Relaxed surfaces of InCu2Cd5S8 (P2)

Miller indices refer to the conventional cell with roughly a = 5.7 Å, b = 11.5 Å, c = 5.7 Å, beta = 90.0°. A slab's termination, or an adsorbate's site, needn't be the most stable one. Unless it was free, the lattice is the bulk crystal's, which may come from another functional.

A (120) slab (20 Cd, 8 Cu, 4 In and 32 S atoms), relaxed in RPBE with the first 32 atoms held:
64
Lattice="5.824 0 0 -0.029 33.022 0 0 0 20.8845" pbc="T T F"
Cd 2.901 2.207 9.381
S 1.543 4.398 9.407
Cu 2.897 6.331 9.384
S 1.604 8.311 9.439
Cd 2.887 18.718 9.381
S 1.528 20.909 9.407
Cu 2.883 22.842 9.384
S 1.589 24.822 9.439
S 1.444 0.05 9.479
Cd 2.89 14.439 9.532
S 1.43 16.561 9.479
Cd 2.876 30.95 9.532
Cu 2.894 10.286 9.557
S 1.496 12.23 9.567
Cu 2.879 26.797 9.557
S 1.482 28.741 9.567
S 4.252 6.305 11.318
S 4.238 22.816 11.318
S 4.358 2.105 11.537
Cd 5.809 4.26 11.452
Cd 5.806 8.346 11.494
S 4.184 10.4 11.533
S 4.343 18.616 11.537
Cd 5.795 20.771 11.452
Cd 5.791 24.857 11.494
S 4.169 26.911 11.533
In 5.802 12.348 11.619
Cd 5.799 16.505 11.589
In 5.788 28.859 11.619
Cd 5.784 33.016 11.589
S 4.284 14.4 11.741
S 4.269 30.911 11.741
S 4.227 2.16 7.144
S 4.212 18.671 7.144
S 4.131 6.33 7.318
S 4.169 14.431 7.279
S 4.117 22.841 7.318
S 4.155 30.942 7.279
S 4.081 10.293 7.482
S 4.067 26.804 7.482
Cd 5.414 0.053 7.74
Cd 5.399 16.564 7.74
Cd 5.462 4.232 7.775
Cd 5.448 20.743 7.775
Cd 5.418 12.375 7.889
Cd 5.403 28.886 7.889
In 5.402 8.292 7.998
In 5.388 24.803 7.998
Cu 2.467 10.397 13.033
Cu 2.453 26.908 13.033
Cu 2.444 14.43 13.118
Cu 2.43 30.941 13.118
Cd 2.516 6.271 13.163
Cd 2.502 22.782 13.163
Cd 2.467 2.097 13.272
Cd 2.453 18.608 13.272
S 1.627 12.397 13.518
S 1.612 28.908 13.518
S 1.464 8.496 13.591
S 1.449 25.007 13.591
S 1.244 4.213 13.742
S 1.475 16.353 13.683
S 1.229 20.724 13.742
S 1.46 32.864 13.683

A (120) slab with CO2H added as an adsorbate (1 C, 20 Cd, 8 Cu, 1 H, 4 In, 2 O and 32 S atoms, net moment 0.1 μB), relaxed in RPBE with the first 32 atoms held:
68
Lattice="5.824 0 0 -0.029 33.022 0 0 0 20.8845" pbc="T T F"
S 4.227 2.16 5.894
S 4.212 18.671 5.894
S 4.169 14.431 6.029
S 4.155 30.942 6.029
S 4.131 6.33 6.068
S 4.117 22.841 6.068
S 4.081 10.293 6.232
S 4.067 26.804 6.232
Cd 5.414 0.053 6.49
Cd 5.462 4.232 6.525
Cd 5.399 16.564 6.49
Cd 5.448 20.743 6.525
Cd 5.418 12.375 6.639
Cd 5.403 28.886 6.639
In 5.402 8.292 6.748
In 5.388 24.803 6.748
Cd 2.901 2.207 8.131
Cu 2.897 6.331 8.134
Cd 2.887 18.718 8.131
Cu 2.883 22.842 8.134
S 1.444 0.05 8.229
S 1.543 4.398 8.157
S 1.604 8.311 8.189
S 1.43 16.561 8.229
S 1.528 20.909 8.157
S 1.589 24.822 8.189
Cu 2.894 10.286 8.307
S 1.496 12.23 8.317
Cd 2.89 14.439 8.282
Cu 2.879 26.797 8.307
S 1.482 28.741 8.317
Cd 2.876 30.95 8.282
S 4.333 6.244 10.037
S 4.34 22.846 10.035
S 4.36 10.359 10.185
S 4.206 26.877 10.249
S 4.453 2.087 10.267
S 4.426 18.647 10.26
Cd 0.144 4.214 10.366
Cd 0.063 8.25 10.374
Cd 0.08 20.793 10.361
In 0 28.843 10.44
In 0.062 12.399 10.465
S 4.302 14.43 10.479
Cd 0.085 16.522 10.528
Cd 0.088 24.855 10.473
S 4.322 30.912 10.457
Cd 0.101 32.996 10.535
Cu 2.944 11.186 11.586
Cu 2.542 26.899 11.805
Cu 2.496 14.502 11.948
Cd 2.663 22.812 11.91
Cu 2.529 30.913 11.892
Cd 2.886 6.04 12.044
Cd 2.608 18.683 12.037
Cd 2.649 1.985 12.052
S 1.677 28.891 12.297
S 1.518 12.511 12.493
S 1.596 25.002 12.493
S 1.431 4.112 12.619
S 1.4 8.178 12.619
S 1.616 16.45 12.551
S 1.377 20.78 12.586
S 1.577 32.819 12.589
O 4.881 7.141 13.542
C 0.226 7.432 13.759
O 0.812 7.258 14.974
H 0.13 6.857 15.551

A (120) slab with CO2H added as an adsorbate (1 C, 20 Cd, 8 Cu, 1 H, 4 In, 2 O and 32 S atoms, net moment 0.2 μB), relaxed in RPBE with the first 32 atoms held:
68
Lattice="5.824 0 0 -0.029 33.022 0 0 0 20.8845" pbc="T T F"
S 1.244 4.213 5.892
S 1.229 20.724 5.892
S 1.464 8.496 6.043
S 1.475 16.353 5.952
S 1.449 25.007 6.043
S 1.46 32.864 5.952
S 1.627 12.397 6.117
S 1.612 28.908 6.117
Cd 2.467 2.097 6.362
Cd 2.453 18.608 6.362
Cd 2.516 6.271 6.471
Cu 2.444 14.43 6.516
Cd 2.502 22.782 6.471
Cu 2.43 30.941 6.516
Cu 2.467 10.397 6.602
Cu 2.453 26.908 6.602
S 4.284 14.4 7.894
S 4.269 30.911 7.894
In 5.802 12.348 8.015
Cd 5.799 16.505 8.045
In 5.788 28.859 8.015
Cd 5.784 33.016 8.045
S 4.358 2.105 8.097
Cd 5.806 8.346 8.141
S 4.184 10.4 8.102
S 4.343 18.616 8.097
Cd 5.791 24.857 8.141
S 4.169 26.911 8.102
Cd 5.809 4.26 8.183
Cd 5.795 20.771 8.183
S 4.252 6.305 8.317
S 4.238 22.816 8.317
Cu 2.524 6.352 9.787
S 1.455 12.23 10.14
S 1.436 28.718 10.119
S 1.435 0.032 10.243
Cu 3.083 10.42 10.158
Cd 2.892 14.448 10.165
S 1.416 16.561 10.224
S 1.549 20.909 10.246
S 1.565 24.831 10.238
Cu 2.939 26.812 10.161
Cd 2.88 30.897 10.166
Cd 2.992 2.134 10.306
S 1.577 4.339 10.281
S 1.663 8.38 10.252
Cd 2.919 18.721 10.322
Cu 2.931 22.857 10.326
In 5.37 24.787 11.661
In 5.611 8.614 11.785
Cd 5.404 12.496 11.787
Cd 5.376 28.828 11.793
Cd 5.48 20.756 11.876
Cd 5.398 16.599 11.951
Cd 5.389 32.959 11.968
Cd 5.772 3.851 12.076
S 4.041 26.772 12.244
S 4.052 10.373 12.307
S 4.125 14.484 12.45
S 4.122 22.826 12.381
S 4.12 30.881 12.441
S 4.207 2.063 12.614
S 4.224 18.699 12.558
S 5.036 6.417 13.107
C 0.762 6.154 13.945
O 1.247 5.039 14.109
O 1.349 7.299 14.384
H 2.216 7.047 14.766

A (120) slab (20 Cd, 8 Cu, 4 In and 32 S atoms), relaxed in RPBE with the first 32 atoms held:
64
Lattice="5.824 0 0 -0.029 33.022 0 0 0 20.8845" pbc="T T F"
S 4.227 2.16 5.894
S 4.212 18.671 5.894
S 4.169 14.431 6.029
S 4.155 30.942 6.029
S 4.131 6.33 6.068
S 4.117 22.841 6.068
S 4.081 10.293 6.232
S 4.067 26.804 6.232
Cd 5.414 0.053 6.49
Cd 5.462 4.232 6.525
Cd 5.399 16.564 6.49
Cd 5.448 20.743 6.525
Cd 5.418 12.375 6.639
Cd 5.403 28.886 6.639
In 5.402 8.292 6.748
In 5.388 24.803 6.748
Cd 2.901 2.207 8.131
Cu 2.897 6.331 8.134
Cd 2.887 18.718 8.131
Cu 2.883 22.842 8.134
S 1.444 0.05 8.229
S 1.543 4.398 8.157
S 1.604 8.311 8.189
S 1.43 16.561 8.229
S 1.528 20.909 8.157
S 1.589 24.822 8.189
Cu 2.894 10.286 8.307
S 1.496 12.23 8.317
Cd 2.89 14.439 8.282
Cu 2.879 26.797 8.307
S 1.482 28.741 8.317
Cd 2.876 30.95 8.282
S 4.357 6.319 10.042
S 4.345 22.829 10.038
S 4.235 10.358 10.243
S 4.443 2.112 10.264
S 4.43 18.619 10.262
S 4.206 26.878 10.256
Cd 0.097 4.262 10.367
In 0.011 12.342 10.438
Cd 0.08 20.771 10.365
In -0.002 28.851 10.439
Cd 0.128 0.012 10.537
Cd 0.107 8.33 10.473
S 4.338 14.416 10.461
Cd 0.112 16.518 10.536
Cd 0.082 24.847 10.476
S 4.33 30.928 10.456
Cu 2.562 10.399 11.793
Cu 2.534 26.908 11.809
Cd 2.676 6.274 11.922
Cu 2.54 14.425 11.893
Cd 2.66 22.776 11.912
Cu 2.534 30.946 11.887
Cd 2.623 2.099 12.05
Cd 2.61 18.596 12.047
S 1.702 12.39 12.288
S 1.693 28.913 12.284
S 1.63 8.488 12.481
S 1.617 24.988 12.476
S 1.41 4.221 12.581
S 1.622 16.354 12.563
S 1.399 20.721 12.576
S 1.614 32.874 12.56

A (120) slab with CO2H added as an adsorbate (1 C, 20 Cd, 8 Cu, 1 H, 4 In, 2 O and 32 S atoms, net moment 0.3 μB), relaxed in RPBE with the first 32 atoms held:
68
Lattice="5.824 0 0 -0.029 33.022 0 0 0 20.8845" pbc="T T F"
S 1.244 4.213 5.892
S 1.229 20.724 5.892
S 1.464 8.496 6.043
S 1.475 16.353 5.952
S 1.449 25.007 6.043
S 1.46 32.864 5.952
S 1.627 12.397 6.117
S 1.612 28.908 6.117
Cd 2.467 2.097 6.362
Cd 2.453 18.608 6.362
Cd 2.516 6.271 6.471
Cu 2.444 14.43 6.516
Cd 2.502 22.782 6.471
Cu 2.43 30.941 6.516
Cu 2.467 10.397 6.602
Cu 2.453 26.908 6.602
S 4.284 14.4 7.894
S 4.269 30.911 7.894
In 5.802 12.348 8.015
Cd 5.799 16.505 8.045
In 5.788 28.859 8.015
Cd 5.784 33.016 8.045
S 4.358 2.105 8.097
Cd 5.806 8.346 8.141
S 4.184 10.4 8.102
S 4.343 18.616 8.097
Cd 5.791 24.857 8.141
S 4.169 26.911 8.102
Cd 5.809 4.26 8.183
Cd 5.795 20.771 8.183
S 4.252 6.305 8.317
S 4.238 22.816 8.317
Cu 2.827 10.3 10.042
S 1.401 12.21 10.111
S 1.446 28.73 10.111
S 1.456 0.05 10.208
S 1.586 4.418 10.236
S 1.556 8.323 10.229
Cd 2.95 14.333 10.246
S 1.455 16.491 10.201
S 1.563 20.878 10.239
S 1.575 24.825 10.234
Cu 2.924 26.823 10.163
Cd 2.888 30.939 10.195
Cd 2.949 2.215 10.34
Cu 2.927 6.393 10.339
Cd 2.917 18.65 10.339
Cu 2.917 22.831 10.324
In 5.38 24.788 11.667
Cd 5.388 28.876 11.799
Cd 5.437 0.064 11.947
Cd 5.51 4.295 11.892
Cd 5.488 20.705 11.87
In 5.587 8.448 12.04
S 3.93 10.281 12.014
Cd 5.441 16.494 11.955
Cd 5.553 12.23 12.132
S 4.065 26.789 12.221
S 4.206 6.393 12.299
S 4.243 14.365 12.444
S 4.144 22.806 12.352
S 4.177 30.949 12.424
S 4.295 2.195 12.537
S 4.271 18.633 12.533
O 0.821 8.923 13.89
O 0.878 11.229 13.912
C 1.107 10.084 14.369
H 1.643 10.032 15.341

A (120) slab (20 Cd, 8 Cu, 4 In and 32 S atoms), relaxed in RPBE with the first 32 atoms held:
64
Lattice="5.824 0 0 -0.029 33.022 0 0 0 20.8845" pbc="T T F"
S 1.244 4.213 5.892
S 1.229 20.724 5.892
S 1.464 8.496 6.043
S 1.475 16.353 5.952
S 1.449 25.007 6.043
S 1.46 32.864 5.952
S 1.627 12.397 6.117
S 1.612 28.908 6.117
Cd 2.467 2.097 6.362
Cd 2.453 18.608 6.362
Cd 2.516 6.271 6.471
Cu 2.444 14.43 6.516
Cd 2.502 22.782 6.471
Cu 2.43 30.941 6.516
Cu 2.467 10.397 6.602
Cu 2.453 26.908 6.602
S 4.284 14.4 7.894
S 4.269 30.911 7.894
In 5.802 12.348 8.015
Cd 5.799 16.505 8.045
In 5.788 28.859 8.015
Cd 5.784 33.016 8.045
S 4.358 2.105 8.097
Cd 5.806 8.346 8.141
S 4.184 10.4 8.102
S 4.343 18.616 8.097
Cd 5.791 24.857 8.141
S 4.169 26.911 8.102
Cd 5.809 4.26 8.183
Cd 5.795 20.771 8.183
S 4.252 6.305 8.317
S 4.238 22.816 8.317
Cu 2.92 10.307 10.146
S 1.455 12.215 10.111
S 1.444 28.726 10.112
S 1.445 0.031 10.214
S 1.568 4.385 10.246
S 1.575 8.315 10.241
Cd 2.895 14.42 10.183
S 1.427 16.549 10.215
S 1.553 20.904 10.244
S 1.572 24.833 10.236
Cu 2.929 26.825 10.163
Cd 2.889 30.926 10.191
Cd 2.938 2.186 10.331
Cu 2.929 6.333 10.321
Cd 2.921 18.704 10.331
Cu 2.924 22.85 10.326
In 5.371 8.288 11.665
In 5.378 24.8 11.666
Cd 5.38 12.356 11.774
Cd 5.388 28.872 11.8
Cd 5.5 4.225 11.883
Cd 5.406 16.558 11.948
Cd 5.486 20.741 11.882
Cd 5.428 0.04 11.952
S 4.052 10.281 12.219
S 4.058 26.793 12.228
S 4.141 6.305 12.366
S 4.175 14.426 12.424
S 4.135 22.827 12.368
S 4.163 30.934 12.432
S 4.242 18.677 12.55
S 4.261 2.158 12.551
